Relaxed structures: P63mc MoN(10-10) on I41/amd BaCu2O2(001)

1 cell of MoN(10-10) on 1 of BaCu2O2(001), with [0001] along [100]; the film is strained by +1.0% and −0.7% in the plane and +0.4% along its normal. The learned potential PET-MAD placed the film on the substrate, for up to three pairs of terminations. DFT then relaxed up to 6 Å on each side of the interface, with the rest of the substrate held and the rest of the film rigid, and the same atoms of each slab alone.

The interface (8 Ba, 16 Cu, 24 Mo, 24 N and 16 O atoms), relaxed in r2SCAN+rVV10:
88
Lattice="5.6927 0 0 0 5.6927 0 0 0 48" pbc="T T F"
O 5.657 0.018 7.015
Cu 5.679 1.822 7.044
Ba 2.846 5.625 6.978
O 2.84 2.892 7.394
Cu 1.48 2.893 8.587
Cu 4.196 2.895 8.594
Ba 5.687 0.007 9.618
O 2.843 0.006 9.696
O 5.687 2.953 9.655
Cu 2.845 4.246 10.842
Cu 2.845 1.444 10.854
O 2.846 2.846 12.055
Ba 0 2.846 12.158
O 0 0 12.262
Cu 1.423 0 13.412
Cu 4.269 0 13.412
O 2.846 0 14.561
Ba 2.846 2.846 14.665
O 0 2.846 14.769
Cu 0 1.423 15.918
Cu 0 4.269 15.918
O 0 0 17.068
Ba 2.846 0 17.172
O 2.846 2.846 17.275
Cu 1.423 2.846 18.425
Cu 4.269 2.846 18.425
O 0 2.846 19.575
Ba 0 0 19.678
O 2.846 0 19.782
Cu 2.844 1.402 20.965
Cu 2.844 4.292 20.967
O 2.843 2.845 22.084
O 5.692 0.007 22.195
Ba 5.686 2.841 22.271
Cu 1.483 5.669 23.232
Cu 4.216 5.67 23.243
O 2.846 5.653 24.385
Ba 2.832 2.773 24.749
O 0.001 3.019 24.904
Cu 5.691 4.337 26.103
N 2.894 1.402 27.261
N 3.012 4.221 27.264
Mo 4.315 0.141 27.89
Mo 4.324 2.722 28.013
Mo 1.541 5.556 28.011
Mo 1.572 2.951 28.087
N 0.181 1.392 28.583
N 0.046 4.245 28.813
N 2.985 2.804 29.631
N 3.098 5.615 29.625
Mo 1.538 1.312 30.288
Mo 1.578 4.306 30.303
Mo 4.392 1.402 30.407
Mo 4.444 4.164 30.516
N 0.282 2.778 31.244
N 0.205 5.663 31.259
N 2.93 1.363 32.025
N 2.924 4.219 32.094
Mo 4.427 2.759 32.762
Mo 4.414 5.671 32.758
Mo 1.581 2.752 33.023
Mo 1.568 5.681 33.029
N 0.081 4.213 33.721
N 0.079 1.363 33.754
N 3.157 2.765 34.537
N 3.075 5.633 34.537
Mo 1.616 4.133 35.241
Mo 1.619 1.413 35.268
Mo 4.462 1.284 35.529
Mo 4.467 4.255 35.502
N 0.203 2.779 36.239
N 0.286 5.618 36.246
N 2.957 4.196 37.037
N 2.961 1.353 37.051
Mo 4.415 2.791 37.835
Mo 4.426 5.609 37.826
Mo 1.623 2.778 37.952
Mo 1.631 5.621 37.962
N 0.154 1.354 38.661
N 0.158 4.198 38.665
N 2.999 2.771 39.742
N 3.036 5.617 39.762
Mo 1.533 1.327 40.198
Mo 4.562 1.392 40.224
Mo 1.534 4.214 40.2
Mo 4.562 4.152 40.227
N 0.173 2.772 40.975
N 0.123 5.62 40.96

The strained slab of P63mc MoN(10-10) alone (24 Mo and 24 N atoms), relaxed in r2SCAN+rVV10:
48
Lattice="5.6927 0 0 0 5.6927 0 0 0 26.88" pbc="T T F"
N 3.031 1.355 6.604
N 2.912 4.203 6.589
Mo 4.286 5.54 7.348
Mo 1.624 2.723 7.397
Mo 4.288 2.864 7.352
Mo 1.623 5.684 7.396
N 0.067 1.357 7.779
N 0.175 4.203 7.839
N 2.972 2.783 8.943
N 2.982 5.621 8.935
Mo 1.515 1.345 9.627
Mo 1.519 4.213 9.619
Mo 4.393 1.362 9.704
Mo 4.39 4.195 9.755
N 0.208 2.77 10.545
N 0.186 5.635 10.55
N 2.897 1.356 11.318
N 2.921 4.204 11.367
Mo 4.4 2.749 12.062
Mo 4.387 5.661 12.058
Mo 1.554 2.741 12.323
Mo 1.541 5.671 12.329
N 0.054 4.203 13.021
N 0.052 1.353 13.054
N 3.13 2.755 13.837
N 3.048 5.623 13.837
Mo 1.588 4.123 14.541
Mo 1.592 1.403 14.568
Mo 4.435 1.273 14.829
Mo 4.44 4.245 14.802
N 0.176 2.768 15.539
N 0.259 5.607 15.546
N 2.93 4.185 16.337
N 2.934 1.342 16.351
Mo 4.387 2.78 17.135
Mo 4.398 5.599 17.126
Mo 1.595 2.768 17.252
Mo 1.604 5.61 17.262
N 0.127 1.343 17.961
N 0.13 4.188 17.965
N 2.972 2.76 19.042
N 3.009 5.606 19.062
Mo 1.506 1.317 19.498
Mo 4.535 1.382 19.523
Mo 4.534 4.141 19.527
Mo 1.506 4.204 19.5
N 0.146 2.761 20.275
N 0.096 5.609 20.26

The interface (8 Ba, 16 Cu, 24 Mo, 24 N and 16 O atoms), relaxed in r2SCAN+rVV10:
88
Lattice="5.6927 0 0 0 5.6927 0 0 0 48" pbc="T T F"
O 5.657 0.018 7.017
Cu 5.679 1.822 7.046
Ba 2.846 5.625 6.98
O 2.84 2.892 7.396
Cu 1.48 2.893 8.589
Cu 4.196 2.895 8.595
Ba 5.687 0.007 9.62
O 2.843 0.006 9.698
O 5.687 2.953 9.657
Cu 2.845 4.246 10.844
Cu 2.845 1.444 10.856
O 2.846 2.846 12.057
Ba 0 2.846 12.16
O 0 0 12.264
Cu 1.423 0 13.414
Cu 4.269 0 13.414
O 2.846 0 14.563
Ba 2.846 2.846 14.667
O 0 2.846 14.771
Cu 0 1.423 15.92
Cu 0 4.269 15.92
O 0 0 17.07
Ba 2.846 0 17.174
O 2.846 2.846 17.277
Cu 1.423 2.846 18.427
Cu 4.269 2.846 18.427
O 0 2.846 19.577
Ba 0 0 19.68
O 2.846 0 19.784
Cu 2.851 1.403 20.964
Cu 2.851 4.291 20.968
O 2.854 2.844 22.084
O 0.008 0.005 22.198
Ba 0.011 2.837 22.271
Cu 1.484 5.663 23.246
Cu 4.218 5.663 23.236
O 2.855 5.642 24.387
Ba 2.866 2.762 24.748
O 0.007 3.006 24.902
Cu 0.013 4.325 26.1
N 2.811 1.386 27.261
N 2.695 4.207 27.268
Mo 1.389 0.117 27.893
Mo 1.381 2.698 28.014
Mo 4.163 5.543 28.01
Mo 4.134 2.932 28.082
N 5.524 1.376 28.59
N 5.67 4.232 28.8
N 2.725 2.789 29.628
N 2.631 5.607 29.624
Mo 4.181 1.307 30.298
Mo 4.137 4.283 30.294
Mo 1.326 1.376 30.422
Mo 1.271 4.168 30.492
N 5.45 2.774 31.235
N 5.499 5.645 31.265
N 2.734 1.351 32.05
N 2.833 4.212 32.071
Mo 1.294 2.842 32.747
Mo 1.298 5.562 32.774
Mo 4.146 2.72 33.008
Mo 4.141 5.692 33.034
N 5.681 1.362 33.737
N 5.599 4.186 33.739
N 2.608 2.767 34.523
N 2.599 5.608 34.554
Mo 4.093 4.15 35.247
Mo 4.106 1.37 35.251
Mo 1.26 1.377 35.512
Mo 1.247 4.14 35.518
N 5.488 5.607 36.228
N 5.462 2.763 36.26
N 2.788 1.344 37.047
N 2.734 4.181 37.042
Mo 1.295 2.72 37.829
Mo 1.296 5.649 37.815
Mo 4.09 2.805 37.966
Mo 4.093 5.569 37.955
N 5.533 1.337 38.657
N 5.59 4.189 38.666
N 2.696 2.766 39.783
N 2.724 5.609 39.754
Mo 1.169 1.306 40.206
Mo 4.194 1.348 40.209
Mo 1.16 4.224 40.231
Mo 4.193 4.174 40.203
N 5.604 2.764 40.962
N 5.56 5.608 40.973

The strained slab of P63mc MoN(10-10) alone (24 Mo and 24 N atoms), relaxed in r2SCAN+rVV10:
48
Lattice="5.6927 0 0 0 5.6927 0 0 0 26.88" pbc="T T F"
N 2.81 1.336 6.593
N 2.686 4.183 6.613
Mo 1.428 0.014 7.349
Mo 1.429 2.663 7.357
Mo 4.093 2.823 7.408
Mo 4.094 5.539 7.405
N 5.533 1.335 7.848
N 5.657 4.184 7.806
N 2.738 2.756 8.946
N 2.735 5.605 8.94
Mo 4.196 1.328 9.622
Mo 4.2 4.184 9.637
Mo 1.319 4.188 9.711
Mo 1.326 1.325 9.759
N 5.517 2.756 10.545
N 5.515 5.607 10.563
N 2.847 4.186 11.341
N 2.763 1.331 11.359
Mo 1.319 2.822 12.053
Mo 1.323 5.542 12.079
Mo 4.171 2.7 12.313
Mo 4.166 5.671 12.34
N 0.013 1.342 13.043
N 5.625 4.166 13.045
N 2.634 2.747 13.829
N 2.625 5.588 13.86
Mo 4.131 1.349 14.557
Mo 4.118 4.13 14.553
Mo 1.285 1.357 14.817
Mo 1.272 4.12 14.823
N 5.514 5.587 15.533
N 5.487 2.743 15.565
N 2.759 4.161 16.348
N 2.813 1.324 16.352
Mo 1.32 2.699 17.135
Mo 1.321 5.629 17.12
Mo 4.115 2.785 17.272
Mo 4.118 5.549 17.261
N 5.558 1.316 17.963
N 5.616 4.169 17.972
N 2.721 2.746 19.088
N 2.749 5.588 19.059
Mo 1.194 1.286 19.512
Mo 4.219 1.328 19.515
Mo 1.186 4.204 19.537
Mo 4.218 4.154 19.509
N 5.63 2.744 20.267
N 5.585 5.588 20.279
